Relaxed structures: P4/nmm PrOCl(001) on Pm-3m SrTiO3(100)

1 cell of PrOCl(001) on 1 of SrTiO3(100), with [010] along [010]; the film is strained by −4.1% and −4.1% in the plane and +4.9% along its normal. The learned potential PET-MAD placed the film on the substrate, for up to three pairs of terminations. DFT then relaxed up to 6 Å on each side of the interface, with the rest of the substrate held and the rest of the film rigid, and the same atoms of each slab alone.

The interface (6 Cl, 21 O, 6 Pr, 5 Sr and 5 Ti atoms), relaxed in r2SCAN+rVV10:
43
Lattice="3.902 0 0 0 3.902 0 0 0 53.76" pbc="T T F"
O 1.948 1.948 6.943
Sr 0.004 0.002 7.151
Ti 1.952 1.952 8.843
O 3.901 1.949 8.889
O 1.95 3.9 8.888
Sr 0.002 0.001 10.896
O 1.95 1.949 10.854
O 1.951 0 12.789
O 0 1.951 12.789
Ti 1.951 1.951 12.789
Sr 0 0 14.74
O 1.951 1.951 14.74
O 1.951 0 16.691
O 0 1.951 16.691
Ti 1.951 1.951 16.691
Sr 0 0 18.642
O 1.951 1.951 18.642
O 1.963 0.013 20.581
Ti 1.924 1.925 20.573
O 0.012 1.964 20.581
O 1.97 1.971 22.534
Sr 3.876 3.877 22.624
Ti 1.89 1.889 24.391
O 1.98 0.042 24.456
O 0.039 1.982 24.456
Cl 2.013 2.021 27.066
Pr 0.063 0.072 28.411
O 2.014 0.072 29.686
O 0.062 2.023 29.686
Pr 2.014 2.023 30.961
Cl 0.063 0.073 32.342
Cl 2.014 2.025 34.158
Pr 0.063 0.074 35.541
O 2.014 0.074 36.816
O 0.063 2.025 36.819
Pr 2.014 2.025 38.093
Cl 0.063 0.073 39.477
Cl 2.014 2.025 41.294
Pr 0.064 0.075 42.719
O 2.019 0.076 44.012
O 0.068 2.026 44.015
Pr 2.015 2.026 45.312
Cl 0.064 0.076 46.797

The strained slab of P4/nmm PrOCl(001) alone (6 Cl, 6 O and 6 Pr atoms), relaxed in r2SCAN+rVV10:
18
Lattice="3.902 0 0 0 3.902 0 0 0 33.6" pbc="T T F"
Cl 2.018 2.034 6.926
Pr 0.067 0.082 8.389
O 2.018 0.083 9.662
O 0.067 2.033 9.662
Pr 2.018 2.034 10.936
Cl 0.067 0.082 12.324
Cl 2.019 2.034 14.141
Pr 0.067 0.083 15.524
O 2.018 0.083 16.799
O 0.067 2.034 16.801
Pr 2.018 2.034 18.075
Cl 0.067 0.082 19.46
Cl 2.019 2.034 21.276
Pr 0.068 0.084 22.701
O 2.023 0.085 23.994
O 0.072 2.036 23.997
Pr 2.019 2.035 25.294
Cl 0.068 0.086 26.78

The interface (6 Cl, 21 O, 6 Pr, 5 Sr and 5 Ti atoms), relaxed in r2SCAN+rVV10:
43
Lattice="3.902 0 0 0 3.902 0 0 0 53.76" pbc="T T F"
O 1.989 0.035 6.799
O 0.046 1.979 6.805
Ti 1.89 1.905 6.893
Sr 3.867 3.886 8.633
O 1.97 1.957 8.733
O 1.979 0.001 10.684
Ti 1.908 1.948 10.701
O 0.022 1.952 10.683
Sr 0 0 12.623
O 1.951 1.951 12.623
O 1.951 0 14.574
O 0 1.951 14.574
Ti 1.951 1.951 14.574
Sr 0 0 16.525
O 1.951 1.951 16.525
O 1.951 0 18.476
O 0 1.951 18.476
Ti 1.951 1.951 18.476
O 1.95 1.951 20.421
Sr 0 3.901 20.377
O 1.95 0 22.375
Ti 1.953 1.948 22.424
O 3.9 1.951 22.375
Sr 0.001 3.9 24.103
O 1.949 1.95 24.344
Cl 3.892 3.884 27.089
Pr 1.94 1.933 28.453
O 3.891 1.933 29.729
O 1.94 3.884 29.729
Pr 3.891 3.883 31.003
Cl 1.94 1.932 32.389
Cl 3.891 3.884 34.206
Pr 1.939 1.933 35.589
O 3.89 1.933 36.864
O 1.939 3.884 36.867
Pr 3.89 3.883 38.141
Cl 1.94 1.932 39.525
Cl 3.891 3.884 41.342
Pr 1.94 1.933 42.767
O 3.896 1.934 44.059
O 1.944 3.885 44.062
Pr 3.892 3.884 45.359
Cl 1.94 1.935 46.845
